Relaxed crystal structures

BiSc3S6 (P21/m), relaxed in HSE06:
{"group": "P2_1/m", "cell": {"a": 10.713, "b": 3.808, "c": 10.854, "beta": 109.62}, "sites": [["Bi", "2e", 0.0346, 0.25, 0.1915], ["Sc", "2e", 0.1604, 0.25, 0.5858], ["Sc", "2e", 0.4412, 0.25, 0.3364], ["Sc", "2e", 0.6694, 0.25, 0.995], ["S", "2e", 0.1214, 0.25, 0.9695], ["S", "2e", 0.3916, 0.25, 0.5577], ["S", "2e", 0.4802, 0.25, 0.1141], ["S", "2e", 0.7223, 0.25, 0.7728], ["S", "2e", 0.7986, 0.25, 0.247], ["S", "2e", 0.9196, 0.25, 0.5838]]}

Bi3GaS6 (Cmc21), relaxed in HSE06:
{"group": "Cmc2_1", "cell": {"a": 11.093, "b": 13.78, "c": 6.504}, "sites": [["Bi", "4a", 0, 0.1008, 0], ["Bi", "8b", 0.1861, 0.3901, 0.0312], ["Ga", "4a", 0, 0.3017, 0.5962], ["S", "4a", 0, 0.2809, 0.2526], ["S", "4a", 0, 0.4517, 0.7475], ["S", "8b", 0.1595, 0.0249, 0.2711], ["S", "8b", 0.163, 0.2353, 0.7635]]}

BiIn3S6 (P21/m), relaxed in HSE06:
{"group": "P2_1/m", "cell": {"a": 10.948, "b": 3.865, "c": 13.625, "beta": 106.41}, "sites": [["Bi", "2e", 0.107, 0.25, 0.4085], ["In", "2e", 0.2098, 0.25, 0.7355], ["In", "2e", 0.5137, 0.25, 0.3905], ["In", "2e", 0.892, 0.25, 0.0405], ["S", "2e", -0.0273, 0.25, 0.7305], ["S", "2e", 0.1337, 0.25, 0.0802], ["S", "2e", 0.4298, 0.25, 0.7096], ["S", "2e", 0.6416, 0.25, 0.5747], ["S", "2e", 0.7339, 0.25, 0.134], ["S", "2e", 0.8723, 0.25, 0.4179]]}

BiIn3S6 (P21/m), relaxed in HSE06:
{"group": "P2_1/m", "cell": {"a": 14.889, "b": 3.865, "c": 10.949, "beta": 118.53}, "sites": [["Bi", "2e", 0.0915, 0.25, 0.1986], ["In", "2e", 0.1095, 0.25, 0.6234], ["In", "2e", 0.4595, 0.25, 0.3515], ["In", "2e", 0.7648, 0.25, 0.9743], ["S", "2e", 0.0821, 0.25, 0.9545], ["S", "2e", 0.4199, 0.25, 0.5535], ["S", "2e", 0.3657, 0.25, 0.0999], ["S", "2e", 0.7696, 0.25, 0.742], ["S", "2e", 0.7905, 0.25, 0.2201], ["S", "2e", 0.9253, 0.25, 0.5668]]}

Sc3InS6 (R3), relaxed in HSE06:
{"group": "R3", "cell": {"a": 6.496, "c": 17.543}, "sites": [["Sc", "3a", 0, 0, 0], ["Sc", "3a", 0, 0, 0.1969], ["Sc", "3a", 0, 0, 0.5053], ["In", "3a", 0, 0, 0.7033], ["S", "9b", 0.0013, 0.6915, 0.5978], ["S", "9b", 0.0101, 0.3086, 0.098]]}

Sc3InS6 (C2/c), relaxed in HSE06:
{"group": "C2/c", "cell": {"a": 7.44, "b": 22.188, "c": 6.44, "beta": 124.58}, "sites": [["Sc", "4e", 0, 0.0429, 0.25], ["Sc", "4e", 0, 0.2079, 0.25], ["Sc", "4e", 0, 0.873, 0.25], ["In", "4e", 0, 0.3767, 0.25], ["S", "8f", 0.7665, 0.1255, 0.2601], ["S", "8f", 0.7492, 0.294, 0.2351], ["S", "8f", 0.7311, 0.4559, 0.2325]]}

Bi3ScS6 (P21/m), relaxed in HSE06:
{"group": "P2_1/m", "cell": {"a": 12.39, "b": 3.893, "c": 10.475, "beta": 90.73}, "sites": [["Sc", "2e", 0.5209, 0.25, 0.1538], ["Bi", "2e", 0.0319, 0.25, 0.332], ["Bi", "2e", 0.6508, 0.75, 0.4401], ["Bi", "2e", 0.1548, 0.75, 0.0301], ["S", "2e", 0.6093, 0.75, 0.0358], ["S", "2e", 0.1299, 0.75, 0.4603], ["S", "2e", 0.7036, 0.25, 0.2849], ["S", "2e", 0.2109, 0.25, 0.1944], ["S", "2e", 0.4627, 0.75, 0.3294], ["S", "2e", 0.9649, 0.75, 0.1331]]}
